Relaxed structures from a DFT study of Ru on Mo's site at the 1/2⟨111⟩ screw dislocation in Mo (Im-3m)

They can include metastable forms and reference structures, such as a clean host or a free molecule. Learned potentials proposed many of the starting structures, and made any amorphous part.

The defect in the dipole's cell (Mo692Ru), relaxed in PBEsol with the first 510 atoms held:
693
Lattice="26.8772 -24.396 1.3538 26.8772 24.396 -1.3538 0 0 8.1315" pbc="T T T"
Mo 27.551 21.079 -1.038
Mo 37.763 12.198 -0.619
Mo 14.741 12.197 -0.55
Mo 18.612 9.994 -0.378
Mo 18.611 14.401 -0.379
Mo 33.944 14.419 -0.445
Mo 18.619 5.584 -0.28
Mo 22.465 7.778 -0.258
Mo 30.125 7.75 -0.296
Mo 26.304 9.98 -0.275
Mo 22.466 12.197 -0.3
Mo 30.128 12.197 -0.337
Mo 26.304 14.414 -0.275
Mo 22.464 16.616 -0.258
Mo 30.125 16.645 -0.294
Mo 26.291 5.543 -0.197
Mo 26.291 18.851 -0.195
Mo 30.104 21.093 -0.162
Mo 18.591 1.157 -0.052
Mo 9.552 3.385 -0.087
Mo 22.445 3.35 -0.132
Mo 26.25 1.105 -0.048
Mo 26.25 23.29 -0.046
Mo 9.573 7.785 0.066
Mo 18.54 -3.298 0.217
Mo 14.756 -1.093 0.219
Mo 13.46 5.582 0.335
Mo 13.452 9.99 0.295
Mo 36.489 14.414 0.348
Mo 4.481 -1.073 0.375
Mo 50.574 -1.123 0.409
Mo 14.707 -5.544 0.492
Mo 8.275 1.167 0.533
Mo 17.328 7.789 0.514
Mo 17.321 12.197 0.467
Mo 32.672 12.197 0.495
Mo 32.671 16.646 0.538
Mo 37.745 -9.991 0.606
Mo 4.43 3.369 0.609
Mo 21.183 9.991 0.593
Mo 28.854 9.975 0.601
Mo 25.027 12.197 0.622
Mo 21.183 14.403 0.593
Mo 28.854 14.42 0.602
Mo 10.887 -7.77 0.749
Mo 13.476 1.164 0.683
Mo 17.332 3.379 0.684
Mo 28.844 5.531 0.683
Mo 21.181 5.573 0.682
Mo 25.023 7.767 0.661
Mo 25.022 16.627 0.661
Mo 21.18 18.821 0.681
Mo 28.843 18.864 0.685
Mo 10.882 -3.336 0.824
Mo 24.998 3.333 0.777
Mo 8.274 5.585 0.841
Mo 24.997 21.062 0.779
Mo 24.946 -1.106 0.948
Mo 21.143 1.14 0.86
Mo 7.066 -5.528 0.996
Mo 28.752 -3.35 1.032
Mo 17.288 -1.068 1.019
Mo 24.905 -18.852 1.096
Mo 24.905 -5.544 1.097
Mo 21.092 -3.304 1.065
Mo 12.16 3.405 1.129
Mo 12.16 7.783 1.13
Mo 32.578 -18.811 1.182
Mo 21.071 -16.646 1.194
Mo 28.732 -16.617 1.158
Mo 24.893 -14.415 1.175
Mo 21.069 -12.198 1.237
Mo 28.731 -12.198 1.2
Mo 24.893 -9.98 1.175
Mo 21.071 -7.75 1.196
Mo 28.732 -7.779 1.159
Mo 49.321 -3.351 1.222
Mo 7.031 -1.067 1.238
Mo 32.585 -14.402 1.279
Mo 17.252 -9.977 1.346
Mo 32.585 -9.994 1.279
Mo 17.254 -5.528 1.26
Mo 16.033 9.992 1.327
Mo 35.216 12.198 1.302
Mo 16.033 14.403 1.326
Mo 35.217 16.638 1.335
Mo 36.455 -12.198 1.45
Mo 13.438 -3.337 1.432
Mo 3.176 1.141 1.397
Mo 16.046 5.584 1.418
Mo 31.4 9.973 1.448
Mo 31.4 14.422 1.449
Mo 13.434 -12.198 1.52
Mo 13.433 -7.771 1.506
Mo 19.9 7.787 1.502
Mo 23.747 9.985 1.53
Mo 19.897 12.197 1.456
Mo 27.58 12.197 1.513
Mo 23.747 14.409 1.53
Mo 19.899 16.607 1.502
Mo 31.394 18.871 1.538
Mo 40.328 -9.991 1.648
Mo 10.846 1.166 1.581
Mo 6.988 3.379 1.576
Mo 19.891 3.368 1.649
Mo 23.737 5.558 1.61
Mo 27.576 7.757 1.552
Mo 27.576 16.637 1.553
Mo 23.736 18.836 1.611
Mo 16.045 1.166 1.726
Mo 27.551 3.316 1.671
Mo 27.551 21.079 1.672
Mo 27.5 -23.273 1.845
Mo 9.613 -5.544 1.763
Mo 27.5 -1.123 1.845
Mo 23.697 1.122 1.766
Mo 23.645 -21.079 1.938
Mo 23.645 -3.317 1.94
Mo 19.838 -1.074 1.882
Mo 10.861 5.582 1.923
Mo 27.46 -18.837 2
Mo 27.46 -5.559 2.001
Mo 5.78 -3.297 2.04
Mo 9.564 -1.092 2.039
Mo 23.621 -16.638 2.058
Mo 31.297 -16.608 2.109
Mo 27.449 -14.409 2.081
Mo 23.616 -12.198 2.098
Mo 27.449 -9.986 2.081
Mo 23.62 -7.758 2.059
Mo 31.297 -7.788 2.109
Mo 19.802 -5.525 2.075
Mo 15.989 -3.308 2.129
Mo 37.763 12.198 2.091
Mo 19.796 -14.423 2.162
Mo 31.3 -12.198 2.155
Mo 19.796 -9.974 2.163
Mo 1.927 -1.089 2.201
Mo 14.747 7.785 2.193
Mo 14.741 12.197 2.161
Mo 35.164 -14.403 2.285
Mo 15.981 -12.198 2.309
Mo 35.163 -9.993 2.284
Mo 15.98 -7.759 2.277
Mo 51.823 1.105 2.303
Mo 5.729 1.157 2.31
Mo 14.768 3.384 2.347
Mo 18.612 9.994 2.332
Mo 18.611 14.401 2.332
Mo 33.944 14.419 2.266
Mo 18.619 5.584 2.431
Mo 30.125 7.75 2.415
Mo 26.304 9.98 2.436
Mo 22.466 12.197 2.411
Mo 30.128 12.197 2.373
Mo 26.304 14.414 2.436
Mo 30.125 16.645 2.417
Mo 39.037 -12.198 2.483
Mo 12.16 -9.986 2.483
Mo 12.16 -5.555 2.483
Mo 12.159 -1.109 2.486
Mo 26.291 5.543 2.514
Mo 22.465 7.778 2.452
Mo 22.464 16.616 2.452
Mo 26.291 18.851 2.515
Mo 30.104 21.093 2.549
Mo 9.552 3.385 2.624
Mo 22.445 3.35 2.579
Mo 26.25 1.105 2.663
Mo 18.591 1.157 2.659
Mo 26.25 23.29 2.665
Mo 26.199 -21.062 2.832
Mo 8.331 -3.307 2.838
Mo 26.198 -3.333 2.834
Mo 22.392 -1.089 2.766
Mo 9.573 7.785 2.777
Mo 22.353 -18.865 2.926
Mo 30.016 -18.822 2.929
Mo 26.174 -16.628 2.949
Mo 26.174 -7.768 2.95
Mo 30.016 -5.574 2.929
Mo 22.352 -5.531 2.928
Mo 18.54 -3.298 2.928
Mo 14.756 -1.093 2.93
Mo 22.342 -14.42 3.009
Mo 30.013 -14.404 3.018
Mo 26.17 -12.198 2.989
Mo 22.342 -9.975 3.01
Mo 30.013 -9.992 3.018
Mo 13.46 5.582 3.046
Mo 13.452 9.99 3.005
Mo 33.869 -16.606 3.099
Mo 18.525 -12.198 3.116
Mo 33.875 -12.198 3.144
Mo 18.525 -7.75 3.074
Mo 4.481 -1.073 3.086
Mo 50.574 -1.123 3.12
Mo 36.489 14.414 3.059
Mo 14.707 -5.544 3.203
Mo 8.275 1.167 3.243
Mo 17.328 7.789 3.224
Mo 17.321 12.197 3.178
Mo 32.672 12.197 3.205
Mo 32.671 16.646 3.249
Mo 37.745 -14.406 3.317
Mo 14.708 -9.982 3.263
Mo 37.745 -9.991 3.316
Mo 4.43 3.369 3.32
Mo 21.183 9.991 3.303
Mo 28.854 9.975 3.312
Mo 25.027 12.197 3.332
Mo 21.183 14.403 3.303
Mo 28.854 14.42 3.313
Mo 13.476 1.164 3.394
Mo 17.332 3.379 3.394
Mo 28.844 5.531 3.393
Mo 21.181 5.573 3.393
Mo 25.023 7.767 3.371
Mo 25.022 16.627 3.372
Mo 21.18 18.821 3.392
Mo 28.844 18.864 3.396
Mo 10.887 -7.77 3.459
Mo 10.882 -3.336 3.535
Mo 24.998 3.333 3.488
Mo 24.997 21.062 3.489
Mo 21.143 1.14 3.571
Mo 8.274 5.585 3.552
Mo 28.753 -21.045 3.743
Mo 7.066 -5.528 3.707
Mo 28.752 -3.35 3.743
Mo 17.288 -1.068 3.73
Mo 24.946 -1.106 3.658
Mo 24.905 -18.852 3.806
Mo 24.905 -5.544 3.808
Mo 21.092 -3.304 3.775
Mo 12.16 3.405 3.839
Mo 12.16 7.783 3.84
Mo 32.578 -18.811 3.893
Mo 21.071 -16.646 3.905
Mo 28.732 -16.617 3.869
Mo 24.893 -14.415 3.885
Mo 21.069 -12.198 3.948
Mo 28.731 -12.198 3.911
Mo 24.893 -9.98 3.886
Mo 21.071 -7.75 3.906
Mo 28.732 -7.779 3.869
Mo 49.321 -3.351 3.932
Mo 7.031 -1.067 3.949
Mo 32.585 -14.402 3.989
Mo 32.585 -9.994 3.989
Mo 17.254 -5.528 3.97
Mo 16.033 9.992 4.037
Mo 35.216 12.198 4.013
Mo 16.033 14.403 4.036
Mo 35.217 16.638 4.045
Mo 17.253 -9.977 4.056
Mo 13.438 -3.337 4.143
Mo 3.176 1.141 4.108
Mo 16.046 5.584 4.129
Mo 13.434 -12.198 4.23
Mo 36.455 -12.198 4.161
Mo 13.433 -7.771 4.217
Mo 19.9 7.787 4.213
Mo 23.747 9.985 4.24
Mo 31.4 9.973 4.158
Mo 19.897 12.197 4.166
Mo 27.58 12.197 4.223
Mo 23.747 14.409 4.24
Mo 31.4 14.422 4.159
Mo 19.899 16.607 4.212
Mo 31.394 18.871 4.248
Mo 10.846 1.166 4.292
Mo 6.988 3.379 4.286
Mo 23.737 5.558 4.321
Mo 27.576 7.757 4.262
Mo 27.576 16.637 4.264
Mo 23.736 18.836 4.321
Mo 40.328 -9.991 4.359
Mo 16.045 1.166 4.437
Mo 27.551 3.316 4.381
Mo 19.891 3.368 4.359
Mo 27.551 21.079 4.383
Mo 9.613 -5.544 4.473
Mo 23.697 1.122 4.476
Mo 27.5 -23.273 4.556
Mo 23.645 -21.079 4.649
Mo 19.838 -1.074 4.593
Mo 27.5 -1.123 4.556
Mo 10.861 5.582 4.634
Mo 27.46 -18.837 4.71
Mo 27.46 -5.559 4.711
Mo 23.645 -3.317 4.651
Mo 9.564 -1.092 4.749
Mo 23.621 -16.638 4.768
Mo 31.297 -16.608 4.82
Mo 27.449 -14.409 4.792
Mo 23.616 -12.198 4.809
Mo 27.449 -9.986 4.792
Mo 23.62 -7.758 4.77
Mo 31.297 -7.788 4.819
Mo 19.802 -5.525 4.785
Mo 5.78 -3.298 4.751
Mo 15.989 -3.308 4.839
Mo 37.763 12.198 4.802
Mo 19.796 -14.423 4.873
Mo 31.3 -12.198 4.865
Mo 19.796 -9.974 4.874
Mo 1.927 -1.089 4.911
Mo 14.747 7.785 4.903
Mo 14.741 12.197 4.871
Mo 35.164 -14.403 4.996
Mo 15.981 -12.198 5.019
Mo 35.163 -9.993 4.995
Mo 15.98 -7.759 4.987
Mo 51.823 1.105 5.013
Mo 5.729 1.157 5.021
Mo 18.612 9.994 5.043
Mo 18.611 14.401 5.042
Mo 33.944 14.419 4.976
Mo 14.768 3.384 5.058
Mo 18.619 5.584 5.141
Mo 30.125 7.75 5.125
Mo 26.304 9.98 5.146
Mo 22.466 12.197 5.121
Mo 30.128 12.197 5.084
Mo 26.304 14.414 5.146
Mo 30.125 16.645 5.127
Mo 39.037 -12.198 5.193
Mo 12.16 -9.986 5.193
Mo 12.16 -5.555 5.193
Mo 12.159 -1.109 5.196
Mo 26.291 5.543 5.224
Mo 22.465 7.778 5.163
Mo 22.464 16.616 5.163
Mo 26.291 18.851 5.226
Mo 9.552 3.385 5.334
Mo 22.445 3.35 5.289
Mo 30.104 21.093 5.259
Mo 26.25 1.105 5.373
Mo 18.591 1.157 5.369
Mo 26.25 23.29 5.375
Mo 26.199 -21.062 5.543
Mo 8.331 -3.307 5.549
Mo 26.198 -3.333 5.544
Mo 22.392 -1.089 5.476
Mo 9.573 7.785 5.487
Mo 22.353 -18.865 5.636
Mo 30.016 -18.822 5.64
Mo 30.016 -5.574 5.639
Mo 22.352 -5.531 5.639
Mo 18.54 -3.298 5.638
Mo 14.756 -1.093 5.64
Mo 26.174 -16.628 5.66
Mo 22.342 -14.42 5.719
Mo 30.013 -14.404 5.729
Mo 26.17 -12.198 5.7
Mo 22.342 -9.975 5.72
Mo 30.013 -9.992 5.729
Mo 26.174 -7.768 5.661
Mo 13.452 9.99 5.716
Mo 33.869 -16.606 5.809
Mo 18.525 -12.198 5.827
Mo 18.525 -7.75 5.785
Mo 4.481 -1.073 5.796
Mo 50.574 -1.123 5.83
Mo 13.46 5.582 5.756
Mo 36.489 14.414 5.769
Mo 33.875 -12.198 5.854
Mo 14.707 -5.544 5.913
Mo 17.328 7.789 5.935
Mo 17.321 12.197 5.888
Mo 32.672 12.197 5.916
Mo 37.745 -14.406 6.027
Mo 14.708 -9.982 5.973
Mo 37.745 -9.991 6.027
Mo 8.275 1.167 5.954
Mo 4.43 3.369 6.03
Mo 21.183 9.991 6.014
Mo 28.854 9.975 6.022
Mo 25.027 12.197 6.043
Mo 21.183 14.403 6.014
Mo 28.854 14.42 6.024
Mo 32.671 16.646 5.96
Mo 13.476 1.164 6.105
Mo 17.332 3.379 6.105
Mo 28.844 5.531 6.104
Mo 21.181 5.573 6.103
Mo 25.023 7.767 6.082
Mo 25.022 16.627 6.083
Mo 21.18 18.821 6.103
Mo 28.844 18.864 6.107
Mo 10.887 -7.77 6.17
Mo 10.882 -3.336 6.245
Mo 24.998 3.333 6.198
Mo 24.997 21.062 6.2
Mo 21.143 1.14 6.281
Mo 8.274 5.585 6.262
Mo 7.066 -5.528 6.417
Mo 17.288 -1.068 6.44
Mo 24.946 -1.106 6.369
Mo 28.753 -21.045 6.454
Mo 24.905 -18.852 6.517
Mo 24.905 -5.544 6.518
Mo 28.752 -3.35 6.453
Mo 21.092 -3.304 6.486
Mo 32.578 -18.811 6.603
Mo 21.071 -16.646 6.615
Mo 28.732 -16.617 6.579
Mo 24.893 -14.415 6.596
Mo 28.731 -12.198 6.621
Mo 24.893 -9.98 6.596
Mo 21.071 -7.75 6.617
Mo 28.732 -7.779 6.58
Mo 49.321 -3.351 6.643
Mo 12.16 3.405 6.55
Mo 12.16 7.783 6.551
Mo 32.585 -14.402 6.7
Mo 21.069 -12.198 6.658
Mo 32.585 -9.994 6.7
Mo 17.254 -5.528 6.681
Mo 7.031 -1.067 6.659
Mo 16.033 9.992 6.748
Mo 35.216 12.198 6.724
Mo 16.033 14.403 6.747
Mo 17.253 -9.977 6.767
Mo 3.176 1.141 6.819
Mo 16.046 5.584 6.839
Mo 35.217 16.638 6.756
Mo 13.434 -12.198 6.941
Mo 36.455 -12.198 6.871
Mo 13.433 -7.771 6.927
Mo 13.438 -3.337 6.854
Mo 19.9 7.787 6.924
Mo 31.4 9.973 6.869
Mo 19.897 12.197 6.877
Mo 27.58 12.197 6.934
Mo 31.4 14.422 6.87
Mo 19.899 16.607 6.923
Mo 10.846 1.166 7.003
Mo 6.988 3.379 6.997
Mo 23.737 5.558 7.032
Mo 27.576 7.757 6.973
Mo 23.747 9.985 6.951
Mo 23.747 14.409 6.951
Mo 27.576 16.637 6.974
Mo 23.736 18.836 7.032
Mo 31.394 18.871 6.959
Mo 40.328 -9.991 7.069
Mo 16.045 1.166 7.148
Mo 27.551 3.316 7.092
Mo 19.891 3.368 7.07
Mo 9.613 -5.544 7.184
Mo 23.697 1.122 7.187
Mo 27.5 -23.273 7.266
Mo 19.838 -1.074 7.304
Mo 27.5 -1.123 7.266
Mo 10.861 5.582 7.345
Mo 23.645 -21.079 7.359
Mo 27.46 -18.837 7.421
Mo 27.46 -5.559 7.421
Mo 23.645 -3.317 7.361
Mo 23.621 -16.638 7.479
Mo 31.297 -16.608 7.53
Mo 27.449 -14.409 7.502
Mo 23.616 -12.198 7.519
Mo 27.449 -9.986 7.502
Mo 23.62 -7.758 7.48
Mo 31.297 -7.788 7.529
Mo 19.802 -5.525 7.496
Mo 5.78 -3.297 7.462
Mo 15.989 -3.308 7.55
Mo 9.564 -1.092 7.46
Mo 19.796 -14.423 7.583
Mo 31.3 -12.198 7.575
Mo 19.796 -9.974 7.584
Mo 1.927 -1.089 7.622
Mo 14.747 7.785 7.614
Mo 35.164 -14.403 7.705
Mo 15.981 -12.198 7.729
Mo 35.163 -9.993 7.705
Mo 15.98 -7.759 7.698
Mo 51.823 1.105 7.724
Mo 5.729 1.157 7.732
Mo 14.768 3.384 7.769
Mo 39.037 -12.198 7.903
Mo 12.16 -9.986 7.904
Mo 12.16 -5.555 7.904
Mo 12.159 -1.109 7.907
Mo 22.392 -1.089 8.187
Mo 26.199 -21.062 8.253
Mo 22.353 -18.865 8.346
Mo 30.016 -5.574 8.349
Mo 22.352 -5.531 8.349
Mo 8.33 -3.307 8.26
Mo 26.198 -3.333 8.254
Mo 30.016 -18.822 8.35
Mo 26.174 -16.628 8.37
Mo 22.342 -14.42 8.429
Mo 30.013 -14.404 8.439
Mo 26.17 -12.198 8.41
Mo 22.342 -9.975 8.43
Mo 30.013 -9.992 8.439
Mo 26.174 -7.768 8.371
Mo 33.869 -16.606 8.519
Mo 18.525 -12.198 8.537
Mo 18.525 -7.75 8.495
Mo 33.875 -12.198 8.564
Mo 37.745 -14.406 8.737
Mo 14.708 -9.982 8.684
Mo 28.753 -21.045 9.164
Mo 33.946 9.975 -0.443
Mo 30.103 3.304 -0.16
Mo 44.13 5.524 -0.105
Mo 40.33 3.309 0.047
Mo 40.309 7.761 0.148
Mo 33.868 -3.377 0.224
Mo 37.739 -1.106 0.224
Mo 46.766 -3.369 0.288
Mo 42.921 -1.162 0.357
Mo 36.496 5.527 0.425
Mo 36.491 9.979 0.351
Mo 46.718 1.072 0.519
Mo 32.673 7.748 0.541
Mo 37.739 -5.573 0.569
Mo 36.434 1.087 0.738
Mo 32.655 3.296 0.694
Mo 42.872 3.3 0.749
Mo 46.68 5.524 0.714
Mo 41.622 -7.782 0.833
Mo 28.804 1.088 0.848
Mo 42.856 7.756 0.917
Mo 41.635 -3.367 0.982
Mo 32.606 -1.158 0.96
Mo 45.493 -5.585 1.069
Ru 39.032 1.128 1.135
Mo 39.036 5.533 1.129
Mo 39.037 9.982 1.129
Mo 32.58 -5.584 1.183
Mo 17.251 -14.422 1.343
Mo 36.439 -3.366 1.269
Mo 45.468 -1.159 1.293
Mo 35.218 7.757 1.34
Mo 36.452 -7.782 1.42
Mo 49.27 1.088 1.407
Mo 41.638 1.086 1.511
Mo 35.201 3.301 1.505
Mo 31.394 5.524 1.541
Mo 45.419 3.295 1.56
Mo 40.334 -5.574 1.683
Mo 31.356 1.072 1.735
Mo 41.577 5.526 1.832
Mo 44.203 -7.789 1.864
Mo 35.154 -1.161 1.896
Mo 41.583 9.978 1.906
Mo 31.307 -3.369 1.965
Mo 44.205 -3.377 2.028
Mo 40.335 -1.107 2.028
Mo 37.765 7.762 2.109
Mo 35.154 -5.582 2.197
Mo 48.022 -1.143 2.21
Mo 37.743 3.311 2.21
Mo 33.946 9.974 2.267
Mo 44.169 1.065 2.358
Mo 47.97 3.303 2.415
Mo 33.943 5.524 2.361
Mo 39.037 -7.78 2.481
Mo 39.044 -3.386 2.484
Mo 33.898 1.067 2.609
Mo 30.103 3.304 2.551
Mo 44.128 5.525 2.604
Mo 42.918 -5.58 2.764
Mo 30.053 -1.142 2.755
Mo 40.306 3.304 2.76
Mo 33.868 -3.378 2.932
Mo 37.723 -1.16 2.946
Mo 40.308 7.761 2.858
Mo 46.766 -3.37 2.998
Mo 18.523 -16.649 3.068
Mo 33.87 -7.789 3.099
Mo 42.912 -1.161 3.057
Mo 36.484 5.547 3.135
Mo 36.49 9.979 3.062
Mo 46.718 1.072 3.228
Mo 37.739 -5.574 3.276
Mo 32.673 7.749 3.252
Mo 36.407 1.082 3.444
Mo 32.653 3.296 3.406
Mo 46.68 5.524 3.424
Mo 41.622 -7.783 3.542
Mo 42.866 3.3 3.459
Mo 28.804 1.088 3.559
Mo 42.853 7.752 3.625
Mo 41.64 -3.376 3.687
Mo 32.605 -1.158 3.671
Mo 45.493 -5.584 3.78
Mo 39.008 1.101 3.841
Mo 39.031 5.537 3.835
Mo 39.037 9.983 3.838
Mo 32.581 -5.583 3.893
Mo 36.429 -3.381 3.981
Mo 45.471 -1.16 4.003
Mo 17.251 -14.421 4.054
Mo 36.451 -7.783 4.13
Mo 49.27 1.088 4.117
Mo 35.22 7.753 4.051
Mo 41.624 1.084 4.236
Mo 35.202 3.304 4.216
Mo 45.417 3.295 4.269
Mo 31.394 5.525 4.252
Mo 40.335 -5.579 4.397
Mo 31.355 1.073 4.447
Mo 41.578 5.529 4.541
Mo 44.202 -7.789 4.575
Mo 35.148 -1.17 4.614
Mo 41.583 9.977 4.617
Mo 31.307 -3.37 4.676
Mo 44.204 -3.376 4.738
Mo 40.355 -1.157 4.737
Mo 37.765 7.764 4.823
Mo 35.154 -5.583 4.908
Mo 48.021 -1.143 4.92
Mo 37.756 3.325 4.911
Mo 33.946 9.975 4.979
Mo 44.17 1.062 5.06
Mo 47.97 3.303 5.125
Mo 33.943 5.526 5.074
Mo 39.037 -7.78 5.192
Mo 39.037 -3.397 5.192
Mo 33.904 1.063 5.324
Mo 30.104 3.304 5.261
Mo 44.13 5.526 5.314
Mo 42.919 -5.583 5.475
Mo 30.053 -1.142 5.465
Mo 40.319 3.325 5.478
Mo 33.869 -3.377 5.646
Mo 37.719 -1.157 5.645
Mo 40.308 7.764 5.566
Mo 46.766 -3.37 5.709
Mo 18.523 -16.648 5.779
Mo 33.871 -7.788 5.809
Mo 42.927 -1.171 5.769
Mo 36.495 5.53 5.847
Mo 36.491 9.978 5.772
Mo 46.719 1.072 5.938
Mo 37.738 -5.579 5.987
Mo 32.674 7.748 5.962
Mo 36.451 1.086 6.146
Mo 32.657 3.296 6.116
Mo 46.68 5.524 6.135
Mo 42.872 3.304 6.17
Mo 41.622 -7.784 6.254
Mo 28.804 1.088 6.269
Mo 42.854 7.752 6.337
Mo 41.644 -3.381 6.402
Mo 32.603 -1.159 6.382
Mo 45.493 -5.584 6.49
Mo 32.58 -5.583 6.604
Mo 39.064 1.1 6.556
Mo 39.042 5.537 6.555
Mo 39.038 9.983 6.551
Mo 36.434 -3.376 6.696
Mo 45.469 -1.158 6.714
Mo 17.251 -14.422 6.764
Mo 36.451 -7.783 6.842
Mo 49.27 1.088 6.828
Mo 35.221 7.752 6.763
Mo 41.669 1.08 6.937
Mo 35.207 3.301 6.927
Mo 45.421 3.296 6.979
Mo 31.395 5.524 6.962
Mo 40.334 -5.574 7.108
Mo 31.356 1.073 7.157
Mo 44.203 -7.789 7.285
Mo 35.162 -1.16 7.326
Mo 41.589 5.546 7.253
Mo 41.584 9.979 7.327
Mo 31.307 -3.369 7.387
Mo 40.351 -1.16 7.436
Mo 44.205 -3.378 7.452
Mo 37.766 7.761 7.53
Mo 35.155 -5.579 7.619
Mo 48.021 -1.143 7.631
Mo 37.768 3.305 7.628
Mo 44.177 1.066 7.776
Mo 47.97 3.303 7.835
Mo 33.945 5.525 7.783
Mo 39.037 -7.78 7.902
Mo 39.029 -3.386 7.9
Mo 33.904 1.066 8.027
Mo 42.919 -5.583 8.187
Mo 30.052 -1.142 8.175
Mo 18.524 -16.648 8.489
Mo 33.871 -7.788 8.52
